Relaxed surfaces of ZnSnB2O6 (R-3)

Miller indices refer to the conventional cell with roughly a = 4.8 Å, c = 15.2 Å. A slab's termination, or an adsorbate's site, needn't be the most stable one. Unless it was free, the lattice is the bulk crystal's, which may come from another functional.

A (10-14) slab (6 B, 18 O, 3 Sn and 3 Zn atoms), relaxed in r2SCAN:
30
Lattice="4.7268 0 0 0 7.388 0 0 0 21.4535" pbc="T T F"
O 0.792 2.944 7.159
O 3.964 6.564 7.181
B 4.64 0.109 7.824
O 1.328 0.19 7.803
B 0.05 3.803 7.916
O 3.386 3.756 7.868
Zn 2.43 5.732 8.011
Sn 2.294 1.996 8.066
O 4.006 1.083 8.654
O 0.691 4.701 8.778
O 1.672 2.285 9.973
O 3.063 5.959 9.969
Zn 0 1.339 10.727
B 2.361 3.206 10.733
O 3.734 3.207 10.732
Sn 0 5.033 10.727
O 0.993 6.86 10.721
B 2.365 6.861 10.721
O 3.055 0.394 11.48
O 1.664 4.108 11.484
O 4.036 5.366 12.676
O 0.721 1.596 12.799
Sn 2.433 0.683 13.388
Zn 2.297 4.335 13.443
B 4.677 6.264 13.537
B 0.086 2.57 13.629
O 1.341 6.311 13.585
O 3.399 2.489 13.65
O 0.763 3.503 14.272
O 3.935 7.123 14.295

A (10-14) slab with OH added as an adsorbate (12 B, 1 H, 37 O, 6 Sn and 6 Zn atoms, net moment 1 μB), relaxed in r2SCAN with the first 36 atoms held:
62
Lattice="4.7268 7.388 0 -4.7268 7.388 0 0 0 21.4535" pbc="T T F"
O 0.792 2.944 5.909
O -0.763 6.564 5.931
O 3.964 6.564 5.931
O 0.792 10.332 5.909
O -1.341 3.756 6.618
B -0.086 7.497 6.574
B 4.64 7.497 6.574
O -3.399 7.578 6.553
O 1.328 7.578 6.553
O -1.341 11.144 6.618
B 0.05 3.803 6.666
B 0.05 11.191 6.666
Zn -2.297 5.732 6.761
Zn 2.43 5.732 6.761
Sn -2.433 9.384 6.816
Sn 2.294 9.384 6.816
O -0.721 8.471 7.404
O 4.006 8.471 7.404
O 0.691 4.701 7.528
O 0.691 12.089 7.528
O -1.664 5.959 8.719
O 3.063 5.959 8.719
O -3.055 9.673 8.723
O 1.672 9.673 8.723
Zn 0 1.339 9.477
O -0.993 3.207 9.482
Sn 0 5.033 9.477
O -3.734 6.86 9.471
B -2.361 6.861 9.471
O 0.993 6.86 9.471
B 2.365 6.861 9.471
Zn 0 8.727 9.477
B -2.365 10.594 9.483
O -0.993 10.595 9.482
B 2.361 10.594 9.483
Sn 0 12.421 9.477
O 1.678 4.138 10.215
O 1.666 11.493 10.241
O -1.665 7.745 10.27
O 3.051 7.764 10.253
O 0.752 1.705 11.359
O -0.692 12.728 11.412
O -0.648 5.27 11.5
O 0.724 8.999 11.552
Zn 2.385 4.353 12.099
Zn -2.409 4.319 12.192
Sn -2.373 8.113 12.198
Sn 2.417 8.053 12.154
O -3.391 6.278 12.313
B -0.064 6.27 12.311
B -0.038 13.597 12.289
O 1.329 6.319 12.357
O -1.324 9.923 12.383
B 0.09 9.978 12.371
B 0.179 2.308 12.551
O -1.272 2.352 12.572
O 0.697 3.653 12.917
O -0.825 7.136 13.019
O 0.787 10.897 13.023
O 3.913 7.026 13.072
O 0.93 1.524 13.673
H 0.321 0.797 13.923

A (10-14) slab with OH added as an adsorbate (12 B, 1 H, 37 O, 6 Sn and 6 Zn atoms, net moment 1 μB), relaxed in r2SCAN with the first 36 atoms held:
62
Lattice="4.7268 7.388 0 -4.7268 7.388 0 0 0 21.4535" pbc="T T F"
O 0.792 2.944 5.909
O -0.763 6.564 5.931
O 3.964 6.564 5.931
O 0.792 10.332 5.909
O -1.341 3.756 6.618
B -0.086 7.497 6.574
B 4.64 7.497 6.574
O -3.399 7.578 6.553
O 1.328 7.578 6.553
O -1.341 11.144 6.618
B 0.05 3.803 6.666
B 0.05 11.191 6.666
Zn -2.297 5.732 6.761
Zn 2.43 5.732 6.761
Sn -2.433 9.384 6.816
Sn 2.294 9.384 6.816
O -0.721 8.471 7.404
O 4.006 8.471 7.404
O 0.691 4.701 7.528
O 0.691 12.089 7.528
O -1.664 5.959 8.719
O 3.063 5.959 8.719
O -3.055 9.673 8.723
O 1.672 9.673 8.723
Zn 0 1.339 9.477
O -0.993 3.207 9.482
Sn 0 5.033 9.477
O -3.734 6.86 9.471
B -2.361 6.861 9.471
O 0.993 6.86 9.471
B 2.365 6.861 9.471
Zn 0 8.727 9.477
B -2.365 10.594 9.483
O -0.993 10.595 9.482
B 2.361 10.594 9.483
Sn 0 12.421 9.477
O 1.665 4.11 10.233
O -1.674 7.776 10.231
O 1.668 11.5 10.238
O 3.055 7.751 10.276
O -0.68 5.388 11.422
O 0.718 9.015 11.417
O 0.761 1.599 11.549
O -0.626 12.657 11.483
Zn -2.346 4.322 12.147
Sn -2.292 8.044 12.13
Zn 2.29 4.403 12.176
O -1.273 2.56 12.293
B 0.129 2.606 12.346
O -3.337 6.256 12.347
B -0.013 6.271 12.274
O 1.365 6.302 12.309
Sn 2.429 8.124 12.251
B 0.066 9.868 12.285
B -0.011 13.627 12.296
O -1.31 9.851 12.394
O 0.814 3.514 13.018
O 3.992 7.122 13.008
O -0.745 7.151 13.04
O 0.797 10.782 13.041
O 1.612 8.806 14.019
H 0.766 8.35 14.176

A (10-14) slab with OH added as an adsorbate (12 B, 1 H, 37 O, 6 Sn and 6 Zn atoms, net moment 1 μB), relaxed in r2SCAN with the first 36 atoms held:
62
Lattice="4.7268 7.388 0 -4.7268 7.388 0 0 0 21.4535" pbc="T T F"
O 0.792 2.944 5.909
O -0.763 6.564 5.931
O 3.964 6.564 5.931
O 0.792 10.332 5.909
O -1.341 3.756 6.618
B -0.086 7.497 6.574
B 4.64 7.497 6.574
O -3.399 7.578 6.553
O 1.328 7.578 6.553
O -1.341 11.144 6.618
B 0.05 3.803 6.666
B 0.05 11.191 6.666
Zn -2.297 5.732 6.761
Zn 2.43 5.732 6.761
Sn -2.433 9.384 6.816
Sn 2.294 9.384 6.816
O -0.721 8.471 7.404
O 4.006 8.471 7.404
O 0.691 4.701 7.528
O 0.691 12.089 7.528
O -1.664 5.959 8.719
O 3.063 5.959 8.719
O -3.055 9.673 8.723
O 1.672 9.673 8.723
Zn 0 1.339 9.477
O -0.993 3.207 9.482
Sn 0 5.033 9.477
O -3.734 6.86 9.471
B -2.361 6.861 9.471
O 0.993 6.86 9.471
B 2.365 6.861 9.471
Zn 0 8.727 9.477
B -2.365 10.594 9.483
O -0.993 10.595 9.482
B 2.361 10.594 9.483
Sn 0 12.421 9.477
O -1.679 7.812 10.203
O 1.656 11.484 10.246
O 1.659 4.082 10.268
O 3.041 7.761 10.265
O -0.72 5.388 11.341
O -0.665 12.78 11.419
O 0.733 1.562 11.536
O 0.69 8.954 11.583
Zn 2.382 4.373 12.15
Sn -2.24 8.065 12.114
Sn 2.323 7.913 12.163
Zn -2.377 4.404 12.34
B -0.034 13.673 12.294
O -1.363 2.338 12.445
B -0.002 2.357 12.39
O -3.377 6.353 12.351
O -1.344 9.935 12.376
B 0.088 9.978 12.378
O 1.328 6.115 12.506
B -0.169 5.98 12.568
O 0.765 10.908 13.012
O 3.92 7.106 13.062
O -0.73 7.234 13.059
O 0.77 3.23 13.159
O -0.747 5.09 13.593
H 0.224 3.868 13.701

A (10-14) slab with OH added as an adsorbate (12 B, 1 H, 37 O, 6 Sn and 6 Zn atoms, net moment 1 μB), relaxed in HSE06+D4 with the first 36 atoms held:
62
Lattice="4.7268 7.388 0 -4.7268 7.388 0 0 0 21.4535" pbc="T T F"
O 0.792 2.944 5.909
O -0.763 6.564 5.931
O 3.964 6.564 5.931
O 0.792 10.332 5.909
O -1.341 3.756 6.618
B -0.086 7.497 6.574
B 4.64 7.497 6.574
O -3.399 7.578 6.553
O 1.328 7.578 6.553
O -1.341 11.144 6.618
B 0.05 3.803 6.666
B 0.05 11.191 6.666
Zn -2.297 5.732 6.761
Zn 2.43 5.732 6.761
Sn -2.433 9.384 6.816
Sn 2.294 9.384 6.816
O -0.721 8.471 7.404
O 4.006 8.471 7.404
O 0.691 4.701 7.528
O 0.691 12.089 7.528
O -1.664 5.959 8.719
O 3.063 5.959 8.719
O -3.055 9.673 8.723
O 1.672 9.673 8.723
Zn 0 1.339 9.477
O -0.993 3.207 9.482
Sn 0 5.033 9.477
O -3.734 6.86 9.471
B -2.361 6.861 9.471
O 0.993 6.86 9.471
B 2.365 6.861 9.471
Zn 0 8.727 9.477
B -2.365 10.594 9.483
O -0.993 10.595 9.482
B 2.361 10.594 9.483
Sn 0 12.421 9.477
O 1.662 4.11 10.222
O -1.677 7.773 10.226
O 1.665 11.499 10.23
O 3.05 7.75 10.271
O -0.672 5.389 11.406
O 0.721 9.01 11.404
O 0.767 1.592 11.545
O -0.622 12.661 11.463
Zn -2.338 4.313 12.131
Sn -2.293 8.035 12.11
Zn 2.283 4.411 12.16
Sn 2.429 8.123 12.231
O -1.268 2.55 12.269
B 0.13 2.597 12.328
O -3.343 6.261 12.33
B -0.013 6.276 12.254
O 1.36 6.313 12.293
B 0.064 9.839 12.282
B -0.012 13.63 12.272
O -1.307 9.824 12.385
O 0.811 3.508 12.996
O -0.755 7.144 13.015
O 3.983 7.118 12.978
O 0.795 10.75 13.046
O 1.6 8.837 13.97
H 0.775 8.367 14.169

A (10-14) slab (12 B, 36 O, 6 Sn and 6 Zn atoms), relaxed in HSE06+D4 with the first 36 atoms held:
60
Lattice="4.7268 7.388 0 -4.7268 7.388 0 0 0 21.4535" pbc="T T F"
O 0.792 2.944 5.909
O -0.763 6.564 5.931
O 3.964 6.564 5.931
O 0.792 10.332 5.909
O -1.341 3.756 6.618
B -0.086 7.497 6.574
B 4.64 7.497 6.574
O -3.399 7.578 6.553
O 1.328 7.578 6.553
O -1.341 11.144 6.618
B 0.05 3.803 6.666
B 0.05 11.191 6.666
Zn -2.297 5.732 6.761
Zn 2.43 5.732 6.761
Sn -2.433 9.384 6.816
Sn 2.294 9.384 6.816
O -0.721 8.471 7.404
O 4.006 8.471 7.404
O 0.691 4.701 7.528
O 0.691 12.089 7.528
O -1.664 5.959 8.719
O 3.063 5.959 8.719
O -3.055 9.673 8.723
O 1.672 9.673 8.723
Zn 0 1.339 9.477
O -0.993 3.207 9.482
Sn 0 5.033 9.477
O -3.734 6.86 9.471
B -2.361 6.861 9.471
O 0.993 6.86 9.471
B 2.365 6.861 9.471
Zn 0 8.727 9.477
B -2.365 10.594 9.483
O -0.993 10.595 9.482
B 2.361 10.594 9.483
Sn 0 12.421 9.477
O 1.661 4.108 10.224
O -1.676 7.781 10.224
O 3.051 7.781 10.224
O 1.661 11.496 10.224
O -0.686 5.37 11.407
O -0.686 12.758 11.407
O 0.726 1.59 11.547
O 0.726 8.978 11.547
Sn -2.297 8.063 12.117
Sn 2.43 8.063 12.117
Zn -2.441 4.326 12.181
Zn 2.286 4.326 12.181
O -3.392 6.318 12.32
B -0.051 6.269 12.265
O 1.335 6.318 12.32
B -0.051 13.657 12.265
O -1.331 2.468 12.382
B 0.079 2.557 12.366
O -1.331 9.856 12.382
B 0.079 9.945 12.366
O 0.748 3.493 13.005
O -0.803 7.119 13.019
O 3.924 7.119 13.019
O 0.748 10.881 13.005

A (10-14) slab with OH added as an adsorbate (12 B, 1 H, 37 O, 6 Sn and 6 Zn atoms, net moment 1 μB), relaxed in HSE06+D4 with the first 36 atoms held:
62
Lattice="4.7268 7.388 0 -4.7268 7.388 0 0 0 21.4535" pbc="T T F"
O 0.792 2.944 5.909
O -0.763 6.564 5.931
O 3.964 6.564 5.931
O 0.792 10.332 5.909
O -1.341 3.756 6.618
B -0.086 7.497 6.574
B 4.64 7.497 6.574
O -3.399 7.578 6.553
O 1.328 7.578 6.553
O -1.341 11.144 6.618
B 0.05 3.803 6.666
B 0.05 11.191 6.666
Zn -2.297 5.732 6.761
Zn 2.43 5.732 6.761
Sn -2.433 9.384 6.816
Sn 2.294 9.384 6.816
O -0.721 8.471 7.404
O 4.006 8.471 7.404
O 0.691 4.701 7.528
O 0.691 12.089 7.528
O -1.664 5.959 8.719
O 3.063 5.959 8.719
O -3.055 9.673 8.723
O 1.672 9.673 8.723
Zn 0 1.339 9.477
O -0.993 3.207 9.482
Sn 0 5.033 9.477
O -3.734 6.86 9.471
B -2.361 6.861 9.471
O 0.993 6.86 9.471
B 2.365 6.861 9.471
Zn 0 8.727 9.477
B -2.365 10.594 9.483
O -0.993 10.595 9.482
B 2.361 10.594 9.483
Sn 0 12.421 9.477
O 1.675 4.135 10.209
O 3.048 7.76 10.249
O 1.662 11.492 10.23
O -1.67 7.746 10.263
O 0.762 1.698 11.353
O -0.685 12.729 11.395
O -0.647 5.281 11.472
O 0.732 8.991 11.551
Zn 2.398 4.343 12.082
Sn 2.416 8.042 12.136
Zn -2.42 4.334 12.172
Sn -2.37 8.108 12.178
O -3.397 6.284 12.294
B -0.066 6.271 12.283
O 1.323 6.322 12.341
B -0.039 13.597 12.271
O -1.321 9.909 12.366
B 0.091 9.967 12.357
B 0.178 2.276 12.543
O -1.267 2.322 12.555
O 0.695 3.627 12.918
O -0.833 7.129 12.993
O 0.783 10.892 13.001
O 3.905 7.012 13.051
O 0.925 1.497 13.651
H 0.32 0.764 13.887
